Relaxed structures: F-43m InP(111)B on R-3c Ga2O3(0001)

4 cells of InP(111)B on 3 of Ga2O3(0001), with [01-1] along [10-10]; the film is strained by +3.7% and +3.7% in the plane and −2.1% along its normal. The learned potential PET-MAD placed the film on the substrate, for up to three pairs of terminations. DFT then relaxed up to 6 Å on each side of the interface, with the rest of the substrate held and the rest of the film rigid, and the same atoms of each slab alone.

The interface (48 Ga, 28 In, 72 O and 28 P atoms), relaxed in r2SCAN+rVV10:
176
Lattice="0 8.6351 0 -7.4782 -4.3175 0 0 0 53.76" pbc="T T F"
Ga -2.493 -1.439 7.367
Ga -4.986 2.878 7.367
Ga 0 2.878 7.367
O -5.712 -1.377 7.501
O -3.431 0.06 7.502
O -5.817 1.317 7.502
O -0.831 1.317 7.502
O -3.219 2.94 7.501
O -5.924 4.377 7.502
O -0.939 4.377 7.502
O -3.324 5.635 7.502
O -0.726 7.258 7.501
Ga -4.987 -2.879 8.39
Ga -2.494 1.438 8.39
Ga -0.001 5.756 8.39
Ga -4.986 0 8.744
Ga -0.001 0 8.744
Ga -2.493 4.318 8.744
O -6.526 -2.884 9.742
O -4.22 -1.541 9.74
O -6.703 0.106 9.741
O -1.718 0.107 9.741
O -4.033 1.434 9.742
O -6.713 2.776 9.74
O -1.727 2.776 9.74
O -4.21 4.424 9.741
O -1.54 5.751 9.742
Ga -2.494 -1.439 10.597
Ga -4.986 2.879 10.597
Ga -0.001 2.879 10.597
Ga -4.986 -2.878 11.16
Ga -2.493 1.44 11.16
Ga 0 5.757 11.16
O -5.966 -1.439 11.991
O -3.249 -0.129 11.991
O -5.742 1.568 11.991
O -0.756 1.568 11.991
O -3.473 2.878 11.991
O -5.742 4.188 11.991
O -0.756 4.188 11.991
O -3.249 5.886 11.991
O -0.98 7.196 11.991
Ga -4.986 0 12.815
Ga 0 0 12.815
Ga -2.493 4.318 12.815
Ga -2.493 -1.439 13.404
Ga -4.986 2.878 13.404
Ga 0 2.878 13.404
O -6.722 -3.008 14.228
O -4.229 -1.31 14.228
O -6.498 0 14.228
O -1.513 0 14.228
O -4.229 1.31 14.228
O -6.722 3.008 14.228
O -1.736 3.008 14.228
O -4.005 4.318 14.228
O -1.736 5.628 14.228
Ga -4.986 -2.878 15.052
Ga -2.493 1.439 15.052
Ga 0 5.757 15.052
Ga -4.986 0 15.641
Ga 0 0 15.641
Ga -2.493 4.318 15.641
O -5.742 -1.568 16.465
O -3.249 0.129 16.465
O -5.966 1.439 16.465
O -0.98 1.439 16.465
O -3.249 2.749 16.465
O -5.742 4.447 16.465
O -0.756 4.447 16.465
O -3.473 5.757 16.465
O -0.756 7.067 16.465
Ga -2.493 -1.439 17.289
Ga -4.986 2.878 17.289
Ga 0 2.878 17.289
Ga -4.986 -2.878 17.877
Ga -2.493 1.439 17.877
Ga 0 5.757 17.877
O -6.714 -2.748 18.706
O -4.008 -1.446 18.706
O -6.715 -0.136 18.701
O -1.735 -0.13 18.687
O -4.23 1.567 18.687
O -6.496 2.888 18.701
O -1.512 2.88 18.687
O -4.234 4.194 18.706
O -1.745 5.884 18.701
Ga -4.97 0.008 19.505
Ga -0.014 0.009 19.505
Ga -2.493 4.301 19.504
Ga -4.997 2.833 20.114
Ga -0.033 2.911 20.114
Ga -2.447 7.209 20.114
O -5.742 -1.331 20.95
O -3.459 -0.021 20.916
O -5.776 1.296 20.931
O -0.744 1.333 20.916
O -3.273 3.007 20.915
O -5.947 4.327 20.949
O -0.974 4.356 20.931
O -3.265 5.639 20.948
O -0.725 7.302 20.931
Ga -4.984 5.756 21.611
Ga -2.492 1.44 21.896
Ga -7.477 1.44 21.96
Ga -7.437 -4.278 22.294
Ga -4.971 -0.054 22.294
Ga -2.545 4.334 22.293
O -1.615 0.181 23.092
O -4.021 1.31 23.091
O -1.84 2.829 23.091
O -6.625 0.103 23.193
O -6.745 2.847 23.194
O -1.583 5.689 23.193
O -6.619 -2.757 23.285
O -4.063 -1.523 23.283
O -4.273 4.284 23.28
Ga -5.047 2.585 23.815
Ga -0.223 3.083 23.816
Ga -2.204 7.29 23.818
In -4.984 -2.878 24.564
P -1.502 -0.86 26.134
P -4.982 1.733 26.13
P -0.995 3.455 26.131
In -2.492 1.447 26.943
P -4.978 5.75 26.939
In -6.135 -0.484 27.101
In -6.486 3.555 27.103
In -2.325 5.562 27.106
P -2.494 1.433 29.555
P -6.214 -0.679 29.655
P -6.282 3.583 29.657
P -2.463 5.712 29.66
In -3.74 -0.726 30.406
In -0.001 1.432 30.406
In -3.74 3.591 30.406
In -0.001 5.75 30.406
P -3.742 -0.727 32.959
P -0.003 1.431 32.959
P -3.742 3.59 32.959
P -0.003 5.749 32.959
In -4.987 1.432 33.732
In -1.247 3.591 33.732
In -4.987 5.75 33.732
In -1.247 7.909 33.732
P -4.988 1.431 36.285
P -1.249 3.59 36.285
P -4.988 5.749 36.285
P -1.249 7.908 36.285
In -6.233 -0.726 37.058
In -2.494 1.432 37.058
In -6.233 3.591 37.058
In -2.494 5.75 37.058
P -6.235 -0.727 39.611
P -2.496 1.431 39.611
P -6.235 3.59 39.611
P -2.496 5.749 39.611
In -3.74 -0.726 40.384
In -0.001 1.432 40.384
In -3.74 3.591 40.384
In -0.001 5.75 40.384
P -7.477 -2.888 42.938
P -3.74 -0.727 42.938
P -3.742 3.59 42.938
P 0.001 5.75 42.938
In -4.995 1.446 43.732
In -1.246 3.592 43.662
In -4.994 5.734 43.737
In -1.23 7.908 43.732
P -5.095 1.61 46.326
P -1.248 3.587 46.272
P -5.094 5.562 46.331
P -1.037 7.907 46.326
In -6.053 -0.733 46.415
In -2.586 1.271 46.413
In -2.586 5.904 46.412

The strained slab of F-43m InP(111)B alone (28 In and 28 P atoms), relaxed in r2SCAN+rVV10:
56
Lattice="0 8.6351 0 -7.4782 -4.3175 0 0 0 34.56" pbc="T T F"
In -3.727 -0.701 6.629
P -1.242 3.604 7.601
P -4.893 -2.721 7.852
P -1.399 -0.714 7.859
P -4.902 1.309 7.86
In -6.222 3.611 8.287
In -6.418 -0.71 8.713
In -2.391 1.612 8.717
In -2.388 5.599 8.713
P -6.222 3.607 10.98
P -6.227 -0.713 11.243
P -2.482 1.449 11.249
P -2.482 5.76 11.244
In -7.47 -2.873 11.941
In -3.731 -0.714 11.941
In -7.47 1.445 11.941
In -3.731 3.604 11.941
P -7.471 -2.873 14.494
P -3.732 -0.715 14.494
P -7.471 1.444 14.494
P -3.732 3.603 14.494
In -4.977 -2.873 15.267
In -1.238 -0.714 15.267
In -4.977 1.445 15.267
In -1.238 3.604 15.267
P -4.979 -2.873 17.82
P -1.24 -0.715 17.82
P -4.979 1.444 17.82
P -1.24 3.603 17.82
In -6.223 -0.714 18.593
In -2.484 1.445 18.593
In -6.223 3.604 18.593
In -2.484 5.763 18.593
P -6.225 -0.715 21.146
P -2.486 1.444 21.146
P -6.225 3.603 21.146
P -2.486 5.762 21.146
In -7.47 -2.873 21.919
In -3.731 -0.714 21.919
In -7.47 1.445 21.919
In -3.731 3.604 21.919
P -7.468 -2.876 24.474
P -3.731 -0.715 24.473
P -7.468 1.446 24.474
P -3.732 3.603 24.473
In -1.237 3.605 25.197
In -4.985 1.459 25.268
In -4.985 5.747 25.272
In -1.22 7.921 25.267
P -1.238 3.6 27.807
In -2.577 1.284 27.948
P -5.086 1.623 27.861
P -5.085 5.574 27.866
In -2.577 5.917 27.948
P -1.028 7.92 27.861
In -6.044 -0.72 27.95

The interface (48 Ga, 28 In, 72 O and 28 P atoms), relaxed in r2SCAN+rVV10:
176
Lattice="0 8.6351 0 -7.4782 -4.3175 0 0 0 56" pbc="T T F"
Ga -2.493 -1.439 7.292
Ga -4.986 2.878 7.292
Ga 0 2.878 7.292
O -5.712 -1.377 7.425
O -3.431 0.06 7.426
O -5.817 1.317 7.427
O -0.831 1.317 7.427
O -3.219 2.94 7.425
O -5.924 4.377 7.426
O -0.939 4.377 7.426
O -3.324 5.635 7.427
O -0.726 7.258 7.425
Ga -4.987 -2.879 8.315
Ga -2.494 1.438 8.315
Ga -0.001 5.756 8.315
Ga -4.986 0 8.669
Ga -0.001 0 8.669
Ga -2.493 4.318 8.669
O -6.526 -2.884 9.666
O -4.22 -1.541 9.665
O -6.703 0.106 9.665
O -1.718 0.107 9.665
O -4.033 1.434 9.666
O -6.713 2.776 9.665
O -1.727 2.776 9.665
O -4.21 4.424 9.665
O -1.54 5.751 9.666
Ga -2.494 -1.439 10.522
Ga -4.986 2.879 10.522
Ga -0.001 2.879 10.522
Ga -4.986 -2.878 11.085
Ga -2.493 1.44 11.085
Ga 0 5.757 11.085
O -5.966 -1.439 11.916
O -3.249 -0.129 11.916
O -5.742 1.568 11.916
O -0.756 1.568 11.916
O -3.473 2.878 11.916
O -5.742 4.188 11.916
O -0.756 4.188 11.916
O -3.249 5.886 11.916
O -0.98 7.196 11.916
Ga -4.986 0 12.74
Ga 0 0 12.74
Ga -2.493 4.318 12.74
Ga -2.493 -1.439 13.329
Ga -4.986 2.878 13.329
Ga 0 2.878 13.329
O -6.722 -3.008 14.153
O -4.229 -1.31 14.153
O -6.498 0 14.153
O -1.513 0 14.153
O -4.229 1.31 14.153
O -6.722 3.008 14.153
O -1.736 3.008 14.153
O -4.005 4.318 14.153
O -1.736 5.628 14.153
Ga -4.986 -2.878 14.977
Ga -2.493 1.439 14.977
Ga 0 5.757 14.977
Ga -4.986 0 15.566
Ga 0 0 15.566
Ga -2.493 4.318 15.566
O -5.742 -1.568 16.39
O -3.249 0.129 16.39
O -5.966 1.439 16.39
O -0.98 1.439 16.39
O -3.249 2.749 16.39
O -5.742 4.447 16.39
O -0.756 4.447 16.39
O -3.473 5.757 16.39
O -0.756 7.067 16.39
Ga -2.493 -1.439 17.214
Ga -4.986 2.878 17.214
Ga 0 2.878 17.214
Ga -4.986 -2.878 17.802
Ga -2.493 1.439 17.802
Ga 0 5.757 17.802
O -6.734 -2.759 18.615
O -6.691 -0.141 18.63
O -1.742 -0.125 18.629
O -4.223 1.593 18.595
O -6.499 2.869 18.615
O -1.516 2.905 18.604
O -4.24 4.196 18.62
O -1.755 5.87 18.629
O -4.042 -1.444 18.656
Ga -4.947 0.065 19.417
Ga -7.476 4.3 19.46
Ga -2.53 4.312 19.478
Ga -0.016 2.872 19.919
Ga -4.987 2.886 20.066
Ga -2.528 7.17 20.066
O -3.523 -0.02 20.826
O -5.755 1.262 20.828
O -3.244 2.97 20.826
O -0.769 7.276 20.809
O -0.77 1.377 20.893
O -5.972 4.301 20.858
O -0.931 4.32 20.896
O -3.267 5.61 20.925
O -5.949 -1.431 21.121
Ga -7.458 1.447 21.721
Ga -2.539 1.431 21.876
Ga -4.973 5.65 22.006
Ga -0.009 8.524 22.24
Ga -4.946 -0.039 22.26
Ga -2.516 4.306 22.287
Ga -7.409 -1.619 22.636
O -1.71 0.058 22.953
O -6.759 2.679 23.033
O -1.694 2.797 23.026
O -4.231 -1.539 23.139
O -4.071 1.376 23.082
O -4.186 4.304 23.112
O -6.552 -3.098 23.193
O -6.705 0.019 23.155
O -1.566 5.724 23.241
Ga -5.03 2.809 23.729
Ga -2.523 -1.351 23.756
In -0.219 5.053 24.879
P -2.334 3.84 25.799
P -5.63 2.073 25.886
P -2.238 -0.735 26.076
In -3.18 1.645 26.89
In -7.327 3.52 27.026
In -2.905 5.705 27.267
P -7.169 -0.431 29.095
P -3.393 1.64 29.431
P -7.196 3.894 29.493
P -3.476 6.007 29.637
In -4.843 -0.425 30.188
In -0.882 1.876 30.191
In -4.672 3.776 30.195
In -0.865 5.887 30.219
P -4.687 -0.472 32.756
P -0.948 1.686 32.756
P -4.687 3.845 32.756
P -0.948 6.004 32.756
In -5.932 -2.63 33.529
In -2.193 -0.471 33.529
In -5.932 1.687 33.529
In -2.193 3.846 33.529
P -5.933 -2.631 36.082
P -2.194 -0.472 36.082
P -5.933 1.686 36.082
P -2.194 3.845 36.082
In -7.178 -0.472 36.855
In -3.439 1.687 36.855
In -7.178 3.846 36.855
In -3.439 6.005 36.855
P -7.18 -0.472 39.408
P -3.441 1.686 39.408
P -7.18 3.845 39.408
P -3.441 6.004 39.408
In -4.685 -0.472 40.181
In -0.946 1.687 40.181
In -4.685 3.846 40.181
In -0.946 6.005 40.181
P -4.687 -0.472 42.734
P -0.948 1.686 42.734
P -4.687 3.845 42.734
P -0.948 6.004 42.734
In -2.195 -0.473 43.106
In -5.917 -2.661 43.613
In -5.917 1.719 43.613
In -2.229 3.847 43.612
P -2.198 -0.482 45.514
P -5.905 -2.69 46.287
P -5.905 1.739 46.286
P -2.265 3.836 46.285
In -7.185 -0.474 46.441
In -3.255 1.343 46.955
In -3.245 6.33 46.965
In -0.09 8.169 46.966
P -2.188 -0.473 48.739

The strained slab of F-43m InP(111)B alone (28 In and 28 P atoms), relaxed in r2SCAN+rVV10:
56
Lattice="0 8.6351 0 -7.4782 -4.3175 0 0 0 36" pbc="T T F"
P -2.225 -0.379 6.58
P -5.882 1.731 6.579
P -2.23 3.834 6.576
In -7.46 0.045 7.601
In -3.447 1.728 7.591
In -7.46 3.411 7.604
In -2.895 6.046 7.601
P -7.165 -0.465 10.1
P -7.164 3.92 10.101
P -3.482 6.043 10.1
P -3.445 1.727 10.153
In -4.679 -0.413 10.881
In -0.974 1.728 10.881
In -4.678 3.866 10.882
In -0.951 6.046 10.886
P -4.684 -0.433 13.443
P -0.945 1.725 13.443
P -4.684 3.884 13.443
P -0.945 6.043 13.443
In -5.929 -2.591 14.215
In -2.19 -0.432 14.215
In -5.929 1.726 14.215
In -2.19 3.885 14.215
P -5.931 -2.592 16.769
P -2.192 -0.433 16.769
P -5.931 1.725 16.769
P -2.192 3.884 16.769
In -7.175 -0.432 17.541
In -3.436 1.726 17.541
In -7.175 3.885 17.541
In -3.436 6.044 17.541
P -7.177 -0.433 20.095
P -3.438 1.725 20.095
P -7.177 3.884 20.095
P -3.438 6.043 20.095
In -4.683 -0.432 20.867
In -0.943 1.726 20.867
In -4.683 3.885 20.867
In -0.943 6.044 20.867
P -4.684 -0.433 23.421
P -0.945 1.725 23.421
P -4.684 3.884 23.421
P -0.945 6.043 23.421
In -2.192 -0.434 23.793
In -5.914 -2.622 24.3
In -5.914 1.758 24.299
In -2.227 3.886 24.298
P -2.195 -0.443 26.201
P -5.902 -2.651 26.974
P -5.902 1.778 26.973
P -2.262 3.875 26.971
In -7.182 -0.435 27.128
In -3.252 1.381 27.642
In -3.242 6.369 27.652
In -0.087 8.208 27.652
P -2.185 -0.434 29.426
